Relaxed surfaces of Sr23HgZr4O32 (Amm2)

Miller indices refer to the conventional cell with roughly a = 10.1 Å, b = 14.4 Å, c = 14.3 Å. A slab's termination, or an adsorbate's site, needn't be the most stable one. Unless it was free, the lattice is the bulk crystal's, which may come from another functional.

A (011) slab (2 Hg, 64 O, 46 Sr and 8 Zr atoms), relaxed in r2SCAN with the first 60 atoms held:
120
Lattice="10.154 0 0 0 10.1546 0 0 0 33.6304" pbc="T T F"
O 0 2.553 12.786
O 5.077 7.616 12.751
Sr 5.077 5.091 13.108
Sr 0 0.016 13.197
O 2.54 0.029 13.184
Sr 5.077 0.001 13.212
O 7.614 0.029 13.184
Sr 2.517 2.576 13.172
Sr 7.637 2.576 13.172
O 2.54 5.107 13.172
O 7.614 5.107 13.172
Sr 2.532 7.636 13.182
Sr 7.622 7.636 13.182
Sr 0 5.085 13.268
O 5.077 2.524 13.534
O 0 7.637 13.579
O 5.077 4.676 15.505
Zr 5.077 2.609 15.608
Sr 2.532 0.034 15.731
Sr 7.622 0.034 15.731
O 2.951 2.586 15.708
O 7.203 2.586 15.708
O 0 5.517 15.731
Zr 0 7.638 15.734
O 2.153 7.662 15.709
O 8.001 7.662 15.709
O 0 9.792 15.731
O 5.077 0.466 15.75
Sr 2.669 5.152 15.776
Sr 7.485 5.152 15.776
O 5.077 2.637 17.89
O 0 7.643 17.855
Sr 2.442 2.592 18.214
Sr 7.712 2.592 18.214
Sr 0 5.153 18.223
Sr 2.669 7.6 18.22
Sr 7.485 7.6 18.22
O 2.54 0.048 18.261
O 7.614 0.048 18.261
Sr 5.077 0.113 18.277
O 2.466 5.091 18.284
O 7.688 5.091 18.284
Sr 0 10.107 18.282
O 0 2.557 18.66
O 5.077 7.871 18.695
Hg 5.077 4.348 19.029
O 5.077 5.489 20.738
Sr 2.517 0.052 20.791
Sr 7.637 0.052 20.791
O 0 0.439 20.814
Zr 0 2.58 20.799
O 2.14 2.594 20.785
O 8.014 2.594 20.785
O 0 4.719 20.819
Sr 2.442 5.166 20.783
Sr 7.712 5.166 20.783
O 2.951 7.672 20.785
O 7.203 7.672 20.785
Zr 5.077 7.771 20.762
O 5.077 9.846 20.844
O 5.077 2.562 7.888
O 0 7.633 7.93
Sr 2.478 2.601 8.114
Sr 7.676 2.601 8.114
Sr 2.6 7.553 8.104
Sr 7.554 7.553 8.104
O 2.546 0.043 8.181
O 7.608 0.043 8.181
Sr 5.077 0.107 8.18
O 2.419 5.067 8.248
O 7.735 5.067 8.248
Sr 0 5.217 8.15
Sr 0 10.028 8.178
O 0 2.546 8.47
O 5.077 7.857 8.514
Hg 5.077 4.261 8.984
Sr 2.515 0.027 10.629
Sr 7.639 0.027 10.629
Zr 0 2.564 10.625
O 2.136 2.574 10.617
O 8.018 2.574 10.617
Sr 2.443 5.156 10.646
Sr 7.711 5.156 10.646
O 5.077 5.493 10.625
O 2.953 7.653 10.616
Zr 5.077 7.74 10.584
O 7.201 7.653 10.616
O 0 0.425 10.654
O 0 4.694 10.675
O 5.077 9.825 10.676
O 0 2.58 22.937
O 5.077 7.642 22.909
Sr 0 0.088 23.35
Sr 2.509 2.588 23.326
Sr 7.645 2.588 23.326
Sr 5.077 5.156 23.333
Sr 2.577 7.666 23.336
Sr 7.577 7.666 23.336
O 2.539 0.049 23.406
Sr 5.077 0.005 23.367
O 7.615 0.049 23.406
Sr 0 5.07 23.375
O 2.54 5.129 23.396
O 7.614 5.129 23.396
O 5.077 2.584 23.6
O 0 7.657 23.605
Zr 5.077 2.591 25.6
Zr 0 7.666 25.604
O 5.077 0.513 25.797
O 2.995 2.597 25.78
O 7.159 2.597 25.78
O 5.077 4.681 25.761
O 0 5.585 25.8
O 2.085 7.668 25.779
O 8.069 7.668 25.779
O 0 9.748 25.794
Sr 2.532 0.055 25.977
Sr 7.622 0.055 25.977
Sr 2.545 5.133 25.973
Sr 7.609 5.133 25.973

A (011) slab (2 Hg, 64 O, 46 Sr and 8 Zr atoms), relaxed in r2SCAN with the first 60 atoms held:
120
Lattice="10.154 0 0 0 10.1546 0 0 0 33.6478" pbc="T T F"
O 5.077 2.637 12.839
O 0 7.643 12.804
O 2.54 0.048 13.21
O 7.614 0.048 13.21
Sr 5.077 0.113 13.225
Sr 2.442 2.592 13.163
Sr 7.712 2.592 13.163
O 2.466 5.091 13.233
O 7.688 5.091 13.233
Sr 0 5.153 13.172
Sr 2.669 7.6 13.169
Sr 7.485 7.6 13.169
Sr 0 10.107 13.231
O 0 2.557 13.609
O 5.077 7.871 13.644
Hg 5.077 4.348 13.977
Sr 2.517 0.052 15.74
Sr 7.637 0.052 15.74
Zr 0 2.58 15.748
O 2.14 2.594 15.734
O 8.014 2.594 15.734
Sr 2.442 5.166 15.732
Sr 7.712 5.166 15.732
O 5.077 5.489 15.687
O 2.951 7.672 15.734
O 7.203 7.672 15.734
Zr 5.077 7.771 15.711
O 0 0.439 15.763
O 0 4.719 15.768
O 5.077 9.846 15.793
O 0 2.569 17.89
O 5.077 7.633 17.855
Sr 5.077 5.107 18.212
Sr 0 0.032 18.3
O 2.54 0.045 18.288
Sr 5.077 0.017 18.315
O 7.614 0.045 18.288
Sr 2.517 2.592 18.276
Sr 7.637 2.592 18.276
O 2.54 5.123 18.276
O 7.614 5.123 18.276
Sr 2.532 7.653 18.286
Sr 7.622 7.653 18.286
Sr 0 5.102 18.372
O 5.077 2.54 18.638
O 0 7.653 18.682
O 5.077 4.692 20.608
Zr 5.077 2.625 20.712
Sr 2.532 0.051 20.834
Sr 7.622 0.051 20.834
O 2.951 2.602 20.812
O 7.203 2.602 20.812
O 0 5.533 20.835
Zr 0 7.654 20.837
O 2.153 7.678 20.813
O 8.001 7.678 20.813
O 0 9.809 20.834
O 5.077 0.482 20.854
Sr 2.669 5.168 20.879
Sr 7.485 5.168 20.879
O 5.077 7.627 7.949
O 0 2.545 7.999
Sr 5.077 5.156 8.054
O 2.54 0.022 8.232
O 7.614 0.022 8.232
Sr 0 0.068 8.22
Sr 2.443 2.573 8.199
Sr 7.711 2.573 8.199
O 2.538 5.1 8.226
O 7.616 5.1 8.226
Sr 2.586 7.631 8.207
Sr 7.568 7.631 8.207
Sr 5.077 10.088 8.199
Sr 0 5.04 8.286
O 5.077 2.512 8.441
O 0 7.64 8.512
O 5.077 4.664 10.421
Zr 5.077 2.604 10.511
Sr 2.539 0.031 10.687
Sr 7.615 0.031 10.687
O 5.077 0.462 10.687
O 2.956 2.582 10.654
O 7.198 2.582 10.654
Sr 2.687 5.152 10.722
Sr 7.467 5.152 10.722
O 0 5.521 10.687
Zr 0 7.635 10.672
O 2.15 7.659 10.662
O 8.004 7.659 10.662
O 0 9.786 10.682
O 5.077 2.667 23
O 0 7.657 22.958
Sr 2.498 2.61 23.308
Sr 7.656 2.61 23.308
Sr 0 5.178 23.326
Sr 2.596 7.611 23.324
Sr 7.558 7.611 23.324
O 2.538 0.057 23.434
O 7.616 0.057 23.434
Sr 5.077 0.15 23.377
Sr 0 10.103 23.379
O 2.453 5.109 23.468
O 7.701 5.109 23.468
O 0 2.562 23.627
O 5.077 7.862 23.642
Hg 5.077 4.337 24.2
Zr 0 2.572 25.622
Zr 5.077 7.748 25.591
O 0 0.499 25.835
O 2.083 2.585 25.786
O 8.071 2.585 25.786
O 0 4.657 25.841
O 5.077 5.524 25.846
O 3.016 7.647 25.81
O 7.138 7.647 25.81
O 5.077 9.768 25.845
Sr 2.517 0.058 25.979
Sr 7.637 0.058 25.979
Sr 2.431 5.151 25.979
Sr 7.723 5.151 25.979

A (100) slab (2 Hg, 64 O, 46 Sr and 8 Zr atoms), relaxed in r2SCAN with the first 60 atoms held:
120
Lattice="10.1546 0 0 -0.0163 10.1546 0 0 0 33.5816" pbc="T T F"
Sr 0 0 12.777
Sr 5.086 0.072 12.777
O 2.534 0.382 12.777
O 0.378 2.534 12.777
Zr 2.533 2.537 12.777
O 4.654 2.535 12.777
O 2.528 4.658 12.777
Sr 5.018 5.026 12.777
Sr 0.063 5.086 12.777
O 7.614 5.464 12.777
O 5.452 7.622 12.777
Zr 7.59 7.603 12.777
O 9.732 7.618 12.777
O 7.602 9.745 12.777
O 2.509 2.513 14.93
O 7.576 7.589 14.917
Sr 7.579 5.017 15.219
O 5.08 5.088 15.243
Sr 5.005 7.587 15.219
Sr 10.136 2.535 15.309
O 10.122 5.064 15.317
Sr 10.118 7.595 15.294
Sr 2.518 10.14 15.309
O 5.048 10.131 15.317
Sr 7.579 10.131 15.294
O 10.126 10.142 15.317
Sr 5.019 2.579 15.446
Sr 2.571 5.023 15.446
O 7.585 2.512 15.728
O 2.499 7.589 15.728
Sr 0.015 0.015 17.854
O 7.647 0.338 17.854
O 5.495 2.308 17.854
Zr 7.562 2.412 17.854
O 9.705 2.554 17.854
O 7.534 4.694 17.854
Sr 10.058 5.08 17.854
O 2.3 5.499 17.854
Hg 5.823 5.832 17.854
O 4.682 7.541 17.854
O 0.325 7.648 17.854
Zr 2.399 7.566 17.854
O 2.538 9.709 17.854
Sr 5.064 10.066 17.854
O 7.585 2.512 19.98
O 2.499 7.589 19.98
Sr 5.019 2.579 20.262
Sr 2.571 5.023 20.262
Sr 10.136 2.535 20.399
O 10.122 5.064 20.391
Sr 10.118 7.595 20.414
Sr 2.518 10.14 20.399
O 5.048 10.131 20.391
Sr 7.579 10.131 20.414
O 10.126 10.142 20.391
Sr 7.579 5.017 20.489
O 5.08 5.088 20.465
Sr 5.005 7.587 20.489
O 2.509 2.513 20.778
O 7.576 7.589 20.791
Sr 0.048 0.048 7.603
Sr 10.1 5.087 7.576
Hg 5.976 5.985 7.58
Sr 5.071 10.108 7.576
O 7.524 4.695 7.698
O 4.683 7.532 7.698
O 7.707 0.407 7.791
O 5.574 2.277 7.768
O 9.642 2.614 7.759
O 2.268 5.577 7.768
O 0.395 7.708 7.791
O 2.599 9.646 7.759
Zr 7.558 2.43 7.933
Zr 2.418 7.562 7.933
O 7.574 2.516 9.925
O 2.504 7.578 9.925
Sr 4.982 2.584 10.106
Sr 2.576 4.986 10.106
O 0.003 0.003 10.168
Sr 2.547 0.015 10.232
Sr 0.011 2.547 10.232
O 10.112 5.071 10.173
Sr 10.082 7.598 10.245
O 5.055 10.12 10.173
Sr 7.581 10.094 10.245
Sr 7.569 5.051 10.328
Sr 5.039 7.577 10.328
O 5.08 5.088 10.357
O 2.505 2.509 10.629
O 7.573 7.585 10.638
Sr 5.085 0.038 22.912
O 2.535 0.393 22.931
O 0.389 2.536 22.931
Zr 2.533 2.537 22.934
O 4.66 2.537 22.928
O 2.53 4.664 22.928
Sr 0.029 5.085 22.912
Sr 5.043 5.051 22.937
O 9.731 7.615 22.937
O 7.6 9.743 22.937
Sr 10.135 10.151 22.918
O 7.608 5.472 22.958
O 5.459 7.616 22.958
Zr 7.594 7.607 22.962
O 2.528 2.532 25.093
O 7.6 7.612 25.106
O 5.073 0.001 25.373
Sr 7.612 0.057 25.4
Sr 5.125 2.534 25.402
Sr 10.086 2.536 25.384
Sr 7.608 5.009 25.4
O -0.008 5.073 25.373
Sr 2.526 5.129 25.402
O 5.062 5.07 25.396
Sr 0.045 7.612 25.4
Sr 4.996 7.616 25.4
Sr 2.519 10.09 25.384
O 10.133 10.15 25.372
O 7.604 2.531 25.615
O 2.519 7.608 25.615

A (211) slab (3 Hg, 96 O, 69 Sr and 12 Zr atoms), relaxed in r2SCAN with the first 60 atoms held:
180
Lattice="10.1546 0 0 0.0326 22.7061 0 0 0 28.4318" pbc="T T F"
O 2.544 9.457 12.241
O 7.566 20.778 12.257
Sr 2.535 3.421 12.428
O 5.064 3.426 12.416
Sr 7.595 3.437 12.437
O 10.142 3.416 12.421
Sr 0.08 9.075 12.432
Sr 5.035 9.128 12.406
Sr 2.551 14.768 12.416
O 5.081 14.781 12.419
Sr 7.611 14.77 12.398
O 10.159 14.771 12.425
Sr 10.091 20.433 12.43
O 7.63 8.736 12.601
O 2.332 20.058 12.617
Hg 5.855 19.76 12.766
O 7.585 0.975 13.183
O 2.525 12.339 13.207
Sr 5.019 1.04 13.465
Zr 2.432 18.209 13.541
O 4.714 18.231 13.53
Sr 10.136 1.142 13.568
O 5.468 6.806 13.567
Zr 7.607 6.823 13.558
O 9.749 6.81 13.564
Sr 10.153 12.489 13.556
O 0.358 18.136 13.578
Sr 5.036 12.51 13.699
O 2.509 1.33 13.897
O 7.601 12.697 13.92
O 7.618 4.908 14.516
O 2.571 16.292 14.5
O 5.096 10.176 14.639
Sr 7.595 10.228 14.586
Sr 2.604 21.56 14.558
Sr 5.086 4.477 14.731
Sr 10.155 4.541 14.699
O 10.139 10.23 14.695
Sr 0.032 15.88 14.706
Sr 5.097 15.973 14.66
O 10.155 21.581 14.692
Sr 2.588 10.324 14.792
O 5.112 21.593 14.768
Sr 7.611 21.667 14.759
O 2.534 4.199 14.87
O 7.664 15.592 14.85
O 7.593 7.793 15.465
O 2.532 19.14 15.454
Sr 5.022 7.93 15.735
O 5.511 13.829 15.731
O 0.378 2.274 15.832
Zr 2.533 2.271 15.834
O 4.654 2.273 15.833
Sr 10.135 7.956 15.805
O 9.721 13.61 15.841
Zr 7.578 13.737 15.778
Sr 10.151 19.328 15.844
Sr 5.038 19.369 15.908
O 2.516 8.155 16.191
O 7.609 19.503 16.179
Sr 4.819 17.749 7.834
Sr 2.547 0.988 7.891
Sr 7.567 0.98 7.931
Sr 10.069 6.517 7.916
O 7.714 6.713 7.888
Sr 7.615 12.37 7.918
Sr 0.218 17.78 7.921
O 5.084 0.929 8.047
O 10.082 0.982 8.006
O 5.053 12.341 8.017
O 0.034 12.361 8.015
Sr 2.548 12.418 7.984
O 7.646 17.685 8.027
O 2.293 6.399 8.106
O 2.52 18.03 8.07
Hg 6.132 5.658 8.291
O 4.626 4.59 9.041
O 7.617 10.269 8.959
O 2.518 21.656 9.012
Sr 5.167 10.243 9.092
O 5.529 15.915 9.137
O 0.417 4.606 9.181
Zr 2.471 4.756 9.202
Sr 10.06 10.315 9.177
O 9.693 15.95 9.197
Zr 7.605 16.058 9.236
Sr 0.116 21.645 9.181
O 2.537 10.431 9.346
Sr 4.925 21.622 9.36
O 7.613 21.775 9.375
O 2.546 2.703 9.719
O 7.627 14.016 9.794
O 5.103 19.137 9.822
Sr 7.58 19.356 9.895
Sr 5.071 2.34 9.998
Sr 10.149 2.342 9.989
O 10.152 7.902 10.026
Sr 2.6 8.032 9.974
Sr 5.087 13.644 10.045
Sr 0.02 13.701 10.019
O 10.112 19.242 10.018
Sr 7.578 8.065 10.087
Sr 2.569 19.374 10.084
O 7.632 1.943 10.236
O 5.074 8.002 10.281
O 2.544 13.272 10.286
O 2.541 5.565 11.007
O 7.578 16.943 11.021
Sr 4.956 17.057 11.216
Zr 7.566 0.128 11.256
O 5.51 0.209 11.26
Sr 10.082 5.735 11.341
O 0.412 11.348 11.336
Zr 2.554 11.374 11.316
O 4.663 11.368 11.33
Sr 0.035 17.075 11.318
O 9.719 22.679 11.348
Sr 5.08 5.784 11.379
O 7.592 5.855 11.658
O 2.521 17.212 11.699
O 7.563 11.735 16.734
O 2.528 0.386 16.78
Sr 7.596 5.728 16.842
Sr 2.541 17.071 16.832
Sr 5.024 0.025 16.94
Sr 2.52 5.691 16.899
Hg 5.301 11.116 16.94
Sr 10.045 11.314 16.913
Sr 7.625 17.081 16.903
Sr 0.076 22.689 16.933
O 5.057 5.665 17.005
O 10.139 5.688 17.008
O 5.083 17.062 16.99
O 10.162 17.051 17.009
O 2.385 10.949 17.094
O 7.636 22.347 17.15
O 2.52 3.265 17.745
O 7.591 14.647 17.722
O 4.698 8.977 18.123
Sr 5.097 14.671 18.079
Sr 0.034 3.36 18.216
Sr 4.999 3.361 18.245
O 0.358 9.033 18.218
Zr 2.498 9.052 18.16
Sr 10.078 14.708 18.219
O 5.469 20.386 18.214
Zr 7.628 20.422 18.203
O 9.788 20.396 18.192
O 2.52 14.925 18.333
O 7.593 3.574 18.398
O 2.518 7.11 18.935
O 5.072 12.297 18.886
O 7.641 18.465 18.946
Sr 2.554 12.37 18.952
O 5.066 1.032 19.15
Sr 7.603 1.04 19.134
O 10.132 1.026 19.129
O 10.143 12.387 19.091
Sr 7.59 12.529 19.141
Sr 2.517 1.196 19.249
O 7.596 6.511 19.18
Sr 4.948 6.739 19.232
O 2.579 17.841 19.179
Sr 0.091 6.755 19.259
Sr 5.22 18.056 19.271
Sr 10.069 18.105 19.263
O 2.603 10.176 19.912
Zr 7.598 4.759 19.998
Zr 2.555 16.071 19.961
O 7.634 21.502 19.973
Sr 5.256 10.243 20.121
O 5.628 4.648 20.318
O 9.564 4.644 20.317
Sr 9.974 10.327 20.253
O 4.525 15.911 20.256
O 0.591 15.991 20.302
Sr 0.19 21.639 20.254
Sr 4.905 21.633 20.256
O 7.611 10.573 20.382
O 2.546 21.905 20.429
